Relaxed structures: R-3 CaSnF6(01-12) on Cmcm Ta3N5(001)

2 cells of CaSnF6(01-12) on 3 of Ta3N5(001), with [20-2-1] along [310]; the film is strained by −1.1% and −1.3% in the plane and +0.5% along its normal. The learned potential PET-MAD placed the film on the substrate, for up to three pairs of terminations. DFT then relaxed up to 6 Å on each side of the interface, with the rest of the substrate held and the rest of the film rigid, and the same atoms of each slab alone.

The interface (10 Ca, 60 F, 75 N, 10 Sn and 45 Ta atoms), relaxed in r2SCAN+rVV10:
200
Lattice="5.811 5.1202 0 -5.811 5.1202 0 0 0 60.48" pbc="T T F"
N -1.94 2.02 7.731
N 1.934 2.02 7.731
N -0.003 7.14 7.731
Ta -0.003 1.461 7.997
Ta -1.94 6.581 7.997
Ta 1.934 6.581 7.997
N -1.939 4.817 8.454
N 1.935 4.817 8.454
N -0.002 9.937 8.454
Ta -1.938 3.241 9.557
Ta 1.936 3.241 9.557
Ta -0.001 8.361 9.557
N -0.001 2.507 9.666
N -1.938 7.627 9.666
N 1.936 7.627 9.666
N -1.935 4.658 11.065
N 1.939 4.658 11.065
N 0.002 9.778 11.065
N -1.938 1.987 11.468
N 1.937 1.987 11.468
N -0.001 7.107 11.468
Ta 0.002 1.381 11.666
Ta -1.935 6.501 11.666
Ta 1.939 6.501 11.666
Ta -1.937 3.752 12.879
Ta 1.937 3.752 12.879
Ta 0 8.872 12.879
N 0 3.158 13.018
N -1.937 8.278 13.018
N 1.937 8.278 13.018
N 0 0.482 13.486
N -1.937 5.602 13.486
N 1.937 5.602 13.486
Ta 0 2.016 14.83
N -1.937 2.694 14.83
N 1.937 2.694 14.83
Ta -1.937 7.136 14.83
Ta 1.937 7.136 14.83
N 0 7.814 14.83
N 0 0.482 16.174
N -1.937 5.602 16.174
N 1.937 5.602 16.174
N 0 3.158 16.641
N -1.937 8.278 16.641
N 1.937 8.278 16.641
Ta -1.937 3.752 16.781
Ta 1.937 3.752 16.781
Ta 0 8.872 16.781
Ta 0 1.369 18.015
Ta -1.937 6.489 18.015
Ta 1.937 6.489 18.015
N -1.937 1.963 18.154
N 1.937 1.963 18.154
N 0 7.083 18.154
N -1.937 4.639 18.622
N 1.937 4.639 18.622
N 0 9.759 18.622
N 0 2.426 19.966
Ta -1.937 3.104 19.966
Ta 1.937 3.104 19.966
N -1.937 7.547 19.966
N 1.937 7.547 19.966
Ta 0 8.224 19.966
N -1.937 4.639 21.31
N 1.937 4.639 21.31
N 0 9.759 21.31
N -1.937 1.963 21.777
N 1.937 1.963 21.777
N 0 7.083 21.777
Ta 0 1.369 21.917
Ta -1.937 6.489 21.917
Ta 1.937 6.489 21.917
Ta -1.937 3.752 23.151
Ta 1.937 3.752 23.151
Ta 0 8.872 23.151
N 0 3.158 23.291
N -1.937 8.278 23.291
N 1.937 8.278 23.291
N 0 0.482 23.758
N -1.937 5.602 23.758
N 1.937 5.602 23.758
Ta 0 2.016 25.102
N -1.937 2.694 25.102
N 1.937 2.694 25.102
Ta -1.937 7.136 25.102
Ta 1.937 7.136 25.102
N 0 7.814 25.102
N 0 0.482 26.446
N -1.937 5.602 26.446
N 1.937 5.602 26.446
N 0 3.158 26.913
N -1.937 8.278 26.913
N 1.937 8.278 26.913
Ta -1.937 3.752 27.053
Ta 1.937 3.752 27.053
Ta 0 8.872 27.053
Ta 0 1.437 28.254
Ta -1.921 6.491 28.274
Ta 1.927 6.485 28.27
N 0.001 7.102 28.413
N -1.947 1.967 28.47
N 1.956 1.97 28.478
N -1.934 4.641 28.87
N 1.922 4.638 28.866
N 0.004 9.79 28.868
N 0 2.475 30.248
N -1.846 7.557 30.349
N 1.871 7.575 30.316
Ta -0.004 8.434 30.255
Ta -1.937 3.197 30.353
Ta 1.979 3.162 30.362
N -1.933 4.734 31.539
N 2.027 4.723 31.523
N -0.057 9.784 31.594
Ta 0.001 1.345 31.941
N 1.921 1.914 32.023
Ta 2.009 6.482 31.991
N -1.913 1.939 32.059
Ta -1.971 6.465 32.085
N 0.035 6.948 32.596
F -4.186 3.927 33.87
F 0.025 1.202 34.075
F -2.224 6.419 34.131
F 2.196 6.468 34.192
Sn 0.347 7.599 34.496
F -1.063 3.617 34.816
F 1.689 3.423 34.877
F -1.062 8.908 34.991
Ca -2.876 4.75 35.422
Sn 0.206 2.408 35.644
Ca 3.063 4.997 35.555
F -0.078 6.105 35.71
F 1.336 8.21 36.217
F -1.358 1.459 36.38
F -4.349 6.203 36.379
F 0.509 3.409 37.321
F 3.552 4.227 37.601
F -2.203 4.318 37.557
F -0.104 0.674 38.743
F -0.128 5.875 38.743
F 2.971 6.686 38.736
F -2.794 6.724 38.785
Ca 1.057 2.531 39.317
Sn -1.845 5.091 39.317
Sn 3.966 5.091 39.317
Ca 1.057 7.651 39.317
F -0.881 3.477 39.908
F -3.555 4.329 39.934
F 2.256 4.329 39.934
F -0.881 8.597 39.908
F -1.511 5.861 41.107
F 4.3 5.861 41.107
F 1.387 1.763 41.41
F 1.387 6.883 41.41
F -2.376 3.288 42.586
F 3.435 3.288 42.586
F 0.75 4.142 42.609
F 0.75 9.262 42.609
Sn 1.721 2.531 43.201
Ca -1.188 5.091 43.2
Ca 4.623 5.091 43.2
Sn 1.721 7.651 43.201
F 0.011 1.769 43.818
F -3.126 6.037 43.791
F 2.685 6.037 43.791
F 0.011 6.889 43.818
F 2.055 3.301 44.99
F 2.055 8.421 44.99
F -0.858 4.323 45.293
F -0.858 9.444 45.293
F -1.495 1.582 46.492
F -4.622 5.848 46.469
F 1.19 5.848 46.469
F -1.495 6.702 46.492
Ca 2.378 2.531 47.083
Sn -0.524 5.091 47.084
Sn 5.286 5.091 47.084
Ca 2.378 7.651 47.083
F 0.445 3.484 47.671
F -2.241 4.34 47.691
F 3.57 4.34 47.691
F 0.445 8.604 47.671
F -0.208 0.79 48.852
F -0.209 5.91 48.852
F -3.109 6.971 49.226
F 2.702 6.971 49.226
F -1.072 3.372 50.344
F -1.072 8.492 50.344
F -3.854 4.19 50.386
F 1.957 4.19 50.386
Ca 0.07 0.073 50.916
Ca 0.07 5.193 50.916
Sn -2.795 2.632 51.022
Sn -2.795 7.753 51.022
F 1.299 1.806 51.617
F -1.813 6.12 51.557
F 3.998 6.12 51.557
F 1.299 6.926 51.617
F -2.467 3.506 52.699
F 3.344 3.506 52.699

The strained slab of R-3 CaSnF6(01-12) alone (10 Ca, 60 F and 10 Sn atoms), relaxed in r2SCAN+rVV10:
80
Lattice="5.811 5.1202 0 -5.811 5.1202 0 0 0 33.6" pbc="T T F"
F 0.149 1.504 7.313
F 0.149 6.625 7.313
F -3.622 3.193 8.395
F 2.189 3.193 8.395
F -0.503 3.998 8.469
F -0.503 9.118 8.469
Sn 0.477 2.365 8.99
Sn 0.477 7.486 8.99
Ca -2.395 4.926 9.084
Ca 3.416 4.926 9.084
F -4.279 5.93 9.623
F 1.532 5.93 9.623
F -1.24 1.62 9.666
F -1.24 6.741 9.666
F 0.795 3.146 10.782
F 0.795 8.266 10.782
F -2.109 4.213 11.15
F 3.702 4.213 11.15
F -0.076 0.65 12.317
F -0.076 5.77 12.317
F -2.763 6.625 12.337
F 3.048 6.625 12.337
Ca 1.111 2.463 12.919
Sn -1.791 5.024 12.92
Sn 4.02 5.024 12.92
Ca 1.111 7.583 12.919
F -0.827 3.409 13.51
F -3.501 4.262 13.537
F 2.31 4.262 13.537
F -0.827 8.529 13.51
F -1.457 5.793 14.709
F 4.354 5.793 14.709
F 1.441 1.696 15.012
F 1.441 6.816 15.012
F -2.322 3.22 16.189
F 3.488 3.22 16.189
F 0.804 4.074 16.212
F 0.804 9.194 16.212
Sn 1.774 2.463 16.803
Ca -1.134 5.023 16.802
Ca 4.677 5.023 16.802
Sn 1.775 7.584 16.803
F 0.065 1.701 17.42
F -3.072 5.969 17.393
F 2.739 5.969 17.393
F 0.065 6.822 17.42
F 2.109 3.233 18.593
F 2.109 8.353 18.593
F -0.804 4.256 18.895
F -0.804 9.376 18.895
F -1.441 1.514 20.095
F -4.568 5.78 20.072
F 1.243 5.78 20.072
F -1.441 6.634 20.095
Ca 2.432 2.463 20.686
Sn -0.471 5.024 20.686
Sn 5.34 5.024 20.686
Ca 2.432 7.583 20.686
F 0.498 3.416 21.273
F -2.187 4.272 21.294
F 3.624 4.272 21.294
F 0.498 8.537 21.273
F -0.155 0.722 22.455
F -0.155 5.843 22.455
F -3.055 6.904 22.829
F 2.756 6.904 22.829
F -1.018 3.304 23.947
F -1.018 8.424 23.947
F -3.8 4.122 23.988
F 2.011 4.122 23.988
Ca -5.687 5.125 24.519
Ca 0.124 5.125 24.519
Sn -2.741 2.564 24.625
Sn -2.741 7.685 24.625
F 1.353 1.738 25.219
F -1.759 6.052 25.159
F 4.052 6.052 25.159
F 1.353 6.858 25.219
F -2.414 3.438 26.302
F 3.397 3.438 26.302
